Relaxed structures: Fm-3m CaO(100) on F-43m ZnTe(110)

9 cells of CaO(100) on 4 of ZnTe(110), with [01-2] along [1-1-1]; the film is strained by +3.7% and −2.3% in the plane and −0.2% along its normal. The learned potential PET-MAD placed the film on the substrate, for up to three pairs of terminations. DFT then relaxed up to 6 Å on each side of the interface, with the rest of the substrate held and the rest of the film rigid, and the same atoms of each slab alone.

The interface (72 Ca, 72 O, 36 Te and 36 Zn atoms), relaxed in r2SCAN+rVV10:
216
Lattice="8.606 6.0853 0 -8.606 6.0853 0 0 0 50.4" pbc="T T F"
Te -2.155 4.4 6.744
Te 2.148 4.4 6.744
Te -2.155 10.485 6.744
Te 2.148 10.485 6.744
Zn -4.308 5.62 7.472
Zn -0.005 5.62 7.472
Zn 4.298 5.62 7.472
Zn -0.005 11.705 7.472
Zn -2.153 3.059 9.005
Zn 2.15 3.059 9.005
Zn -2.153 9.144 9.005
Zn 2.15 9.144 9.005
Te -0.003 1.528 9.109
Te -4.306 7.613 9.109
Te -0.003 7.614 9.109
Te 4.3 7.614 9.109
Te -2.151 4.547 11.213
Te 2.152 4.547 11.213
Te -2.151 10.633 11.213
Te 2.152 10.633 11.213
Zn -4.302 6.075 11.256
Zn 0.001 6.075 11.256
Zn 4.304 6.075 11.256
Zn 0.001 12.16 11.256
Te 0 1.521 13.379
Zn -2.151 3.043 13.379
Zn 2.151 3.043 13.379
Te -4.303 7.607 13.379
Te 0 7.607 13.379
Te 4.303 7.607 13.379
Zn -2.152 9.128 13.379
Zn 2.151 9.128 13.379
Zn 0 0 15.531
Te -6.454 4.564 15.531
Te -2.151 4.564 15.531
Te 2.152 4.564 15.531
Te 6.454 4.564 15.531
Zn -4.303 6.085 15.531
Zn 0 6.085 15.531
Zn 4.303 6.085 15.531
Te 0 1.521 17.682
Zn -2.151 3.043 17.682
Zn 2.151 3.043 17.682
Te -4.303 7.607 17.682
Te 0 7.607 17.682
Te 4.303 7.607 17.682
Zn -2.152 9.128 17.682
Zn 2.151 9.128 17.682
Te -2.174 4.659 19.749
Te -6.479 4.594 19.797
Te 2.171 4.59 19.797
Zn 4.334 6.082 19.804
Zn 8.56 6.074 19.802
Zn 0.015 6.117 19.896
Zn -4.341 6.163 19.932
Te -2.165 10.588 19.856
Te -0.036 1.692 21.834
Zn 2.234 3.041 21.905
Zn -2.191 3.255 21.919
Te 4.297 7.738 21.879
Zn 2.029 9.096 21.87
Zn -2.222 8.961 21.965
Te -4.359 7.47 22.248
Te -0.027 7.506 22.167
Zn 0.008 11.868 23.385
Zn 4.317 5.746 23.466
Te -2.122 10.607 24.032
Te 2.204 4.463 24.098
Te 2.011 10.473 24.102
Te -2.09 4.468 24.19
Zn -4.37 5.743 24.647
Zn 0.126 6.111 24.554
O 0.283 6.632 26.458
O -4.429 6.034 26.62
Ca -4.919 8.439 26.944
Ca -0.129 9.092 26.888
Ca -1.082 1.572 27.021
Ca -3.895 3.504 26.987
Ca 0.843 4.176 27.028
Ca -6.867 5.649 27.019
Ca -2.047 6.317 26.979
Ca 2.803 6.959 26.975
O 1.314 1.898 27.103
Ca 5.628 4.952 27.064
O 5.135 7.309 27.082
O -2.506 8.633 27.113
O -0.569 11.394 27.135
O -1.507 3.925 27.227
O 3.26 4.637 27.192
O 2.321 9.274 27.158
O -1.075 1.553 29.405
Ca 1.322 1.9 29.396
O -3.943 3.631 29.374
Ca -1.552 3.929 29.422
O 0.841 4.313 29.391
Ca 3.231 4.612 29.418
O 5.633 4.955 29.42
O -6.768 5.634 29.38
Ca -4.422 5.968 29.406
O -2.027 6.308 29.353
Ca 0.36 6.646 29.433
O 2.709 6.963 29.374
Ca 5.145 7.311 29.399
O -4.894 8.289 29.363
Ca -2.501 8.67 29.377
O -0.109 8.96 29.351
Ca 2.274 9.334 29.38
Ca -0.593 11.367 29.405
Ca -1.071 1.566 31.774
O 1.32 1.905 31.774
Ca -3.939 3.595 31.774
O -1.549 3.933 31.774
Ca 0.842 4.271 31.774
O 3.232 4.609 31.774
Ca 5.623 4.947 31.774
Ca -6.808 5.623 31.774
O -4.418 5.962 31.774
Ca -2.027 6.3 31.774
O 0.364 6.638 31.774
Ca 2.754 6.976 31.774
O 5.145 7.314 31.774
Ca -4.896 8.328 31.774
O -2.505 8.666 31.774
Ca -0.115 9.004 31.774
O 2.276 9.342 31.774
O -0.593 11.371 31.774
O -1.071 1.566 34.166
Ca 1.32 1.905 34.166
O -3.939 3.595 34.166
Ca -1.549 3.933 34.166
O 0.842 4.271 34.166
Ca 3.232 4.609 34.166
O 5.623 4.947 34.166
O -6.808 5.623 34.166
Ca -4.418 5.962 34.166
O -2.027 6.3 34.166
Ca 0.364 6.638 34.166
O 2.754 6.976 34.166
Ca 5.145 7.314 34.166
O -4.896 8.328 34.166
Ca -2.505 8.666 34.166
O -0.115 9.004 34.166
Ca 2.276 9.342 34.166
Ca -0.593 11.371 34.166
Ca -1.071 1.566 36.558
O 1.32 1.905 36.558
Ca -3.939 3.595 36.558
O -1.549 3.933 36.558
Ca 0.842 4.271 36.558
O 3.232 4.609 36.558
Ca 5.623 4.947 36.558
Ca -6.808 5.623 36.558
O -4.418 5.962 36.558
Ca -2.027 6.3 36.558
O 0.364 6.638 36.558
Ca 2.754 6.976 36.558
O 5.145 7.314 36.558
Ca -4.896 8.328 36.558
O -2.505 8.666 36.558
Ca -0.115 9.004 36.558
O 2.276 9.342 36.558
O -0.593 11.371 36.558
O -1.071 1.566 38.95
Ca 1.32 1.905 38.95
O -3.939 3.595 38.95
Ca -1.549 3.933 38.95
O 0.842 4.271 38.95
Ca 3.232 4.609 38.95
O 5.623 4.947 38.95
O -6.808 5.623 38.95
Ca -4.418 5.962 38.95
O -2.027 6.3 38.95
Ca 0.364 6.638 38.95
O 2.754 6.976 38.95
Ca 5.145 7.314 38.95
O -4.896 8.328 38.95
Ca -2.505 8.666 38.95
O -0.115 9.004 38.95
Ca 2.276 9.342 38.95
Ca -0.593 11.371 38.95
Ca -1.069 1.568 41.332
O 1.319 1.905 41.323
Ca -3.938 3.596 41.332
O -1.55 3.933 41.323
Ca 0.843 4.272 41.332
O 3.232 4.609 41.323
Ca 5.624 4.948 41.332
Ca -6.807 5.625 41.332
O -4.418 5.962 41.323
Ca -2.025 6.301 41.332
O 0.363 6.638 41.323
Ca 2.756 6.977 41.332
O 5.144 7.314 41.323
Ca -4.894 8.329 41.332
O -2.506 8.666 41.323
Ca -0.113 9.005 41.332
O 2.275 9.342 41.323
O -0.593 11.371 41.323
O -1.071 1.564 43.655
Ca 1.321 1.904 43.684
O -3.939 3.592 43.655
Ca -1.548 3.932 43.684
O 0.842 4.268 43.655
Ca 3.233 4.609 43.684
O 5.623 4.945 43.655
O -6.808 5.621 43.655
Ca -4.416 5.961 43.684
O -2.027 6.297 43.655
Ca 0.365 6.637 43.684
O 2.754 6.973 43.655
Ca 5.146 7.313 43.684
O -4.895 8.325 43.655
Ca -2.504 8.665 43.684
O -0.114 9.001 43.655
Ca 2.277 9.342 43.684
Ca -0.592 11.37 43.684

The strained slab of Fm-3m CaO(100) alone (72 Ca and 72 O atoms), relaxed in r2SCAN+rVV10:
144
Lattice="8.606 6.0853 0 -8.606 6.0853 0 0 0 30.24" pbc="T T F"
Ca -1.087 1.579 6.808
O 1.304 1.917 6.828
Ca -3.955 3.608 6.808
O -1.565 3.945 6.828
Ca 0.825 4.284 6.808
O 3.216 4.621 6.828
Ca 5.607 4.96 6.808
Ca -6.824 5.636 6.808
O -4.434 5.974 6.828
Ca -2.043 6.312 6.808
O 0.348 6.65 6.828
Ca 2.738 6.989 6.808
O 5.129 7.326 6.828
Ca -4.912 8.341 6.808
O -2.521 8.678 6.828
Ca -0.13 9.017 6.808
O 2.26 9.354 6.828
O -0.609 11.383 6.828
O -1.087 1.579 9.146
O -3.956 3.608 9.146
O 0.825 4.284 9.146
O 5.606 4.96 9.146
O -6.824 5.636 9.146
O -2.043 6.312 9.146
O 2.738 6.988 9.146
O -4.912 8.341 9.146
O -0.131 9.017 9.146
Ca 1.303 1.917 9.156
Ca -1.565 3.946 9.156
Ca 3.216 4.622 9.156
Ca -4.434 5.974 9.156
Ca 0.347 6.65 9.156
Ca 5.129 7.327 9.156
Ca -2.521 8.679 9.156
Ca 2.26 9.355 9.156
Ca -0.609 11.383 9.156
Ca -1.087 1.579 11.534
O 1.304 1.918 11.534
Ca -3.956 3.608 11.534
O -1.565 3.946 11.534
Ca 0.825 4.284 11.534
O 3.216 4.622 11.534
Ca 5.606 4.96 11.534
Ca -6.824 5.636 11.534
O -4.434 5.974 11.534
Ca -2.043 6.313 11.534
O 0.347 6.651 11.534
Ca 2.738 6.989 11.534
O 5.128 7.327 11.534
Ca -4.912 8.341 11.534
O -2.521 8.679 11.534
Ca -0.131 9.017 11.534
O 2.26 9.355 11.534
O -0.609 11.384 11.534
O -1.087 1.579 13.926
Ca 1.304 1.918 13.926
O -3.956 3.608 13.926
Ca -1.565 3.946 13.926
O 0.825 4.284 13.926
Ca 3.216 4.622 13.926
O 5.606 4.96 13.926
O -6.824 5.636 13.926
Ca -4.434 5.974 13.926
O -2.043 6.313 13.926
Ca 0.347 6.651 13.926
O 2.738 6.989 13.926
Ca 5.128 7.327 13.926
O -4.912 8.341 13.926
Ca -2.521 8.679 13.926
O -0.131 9.017 13.926
Ca 2.26 9.355 13.926
Ca -0.609 11.384 13.926
Ca -1.087 1.579 16.317
O 1.304 1.918 16.317
Ca -3.956 3.608 16.317
O -1.565 3.946 16.317
Ca 0.825 4.284 16.317
O 3.216 4.622 16.317
Ca 5.606 4.96 16.317
Ca -6.824 5.636 16.317
O -4.434 5.974 16.317
Ca -2.043 6.313 16.317
O 0.347 6.651 16.317
Ca 2.738 6.989 16.317
O 5.128 7.327 16.317
Ca -4.912 8.341 16.317
O -2.521 8.679 16.317
Ca -0.131 9.017 16.317
O 2.26 9.355 16.317
O -0.609 11.384 16.317
O -1.087 1.579 18.709
Ca 1.304 1.918 18.709
O -3.956 3.608 18.709
Ca -1.565 3.946 18.709
O 0.825 4.284 18.709
Ca 3.216 4.622 18.709
O 5.606 4.96 18.709
O -6.824 5.636 18.709
Ca -4.434 5.974 18.709
O -2.043 6.313 18.709
Ca 0.347 6.651 18.709
O 2.738 6.989 18.709
Ca 5.128 7.327 18.709
O -4.912 8.341 18.709
Ca -2.521 8.679 18.709
O -0.131 9.017 18.709
Ca 2.26 9.355 18.709
Ca -0.609 11.384 18.709
Ca -1.085 1.581 21.091
O 1.303 1.918 21.082
Ca -3.954 3.609 21.091
O -1.566 3.946 21.082
Ca 0.827 4.285 21.091
O 3.215 4.622 21.082
Ca 5.608 4.961 21.091
Ca -6.823 5.638 21.091
O -4.434 5.974 21.082
Ca -2.042 6.314 21.091
O 0.347 6.651 21.082
Ca 2.739 6.99 21.091
O 5.128 7.327 21.082
Ca -4.91 8.342 21.091
O -2.522 8.679 21.082
Ca -0.129 9.018 21.091
O 2.259 9.355 21.082
O -0.61 11.384 21.082
O -1.087 1.577 23.414
Ca 1.305 1.917 23.444
O -3.955 3.605 23.414
Ca -1.564 3.945 23.444
O 0.826 4.281 23.414
Ca 3.217 4.622 23.444
O 5.607 4.958 23.414
O -6.824 5.634 23.414
Ca -4.433 5.974 23.444
O -2.043 6.31 23.414
Ca 0.348 6.65 23.444
O 2.738 6.986 23.414
Ca 5.13 7.326 23.444
O -4.911 8.338 23.414
Ca -2.52 8.678 23.444
O -0.13 9.014 23.414
Ca 2.261 9.355 23.444
Ca -0.608 11.383 23.444
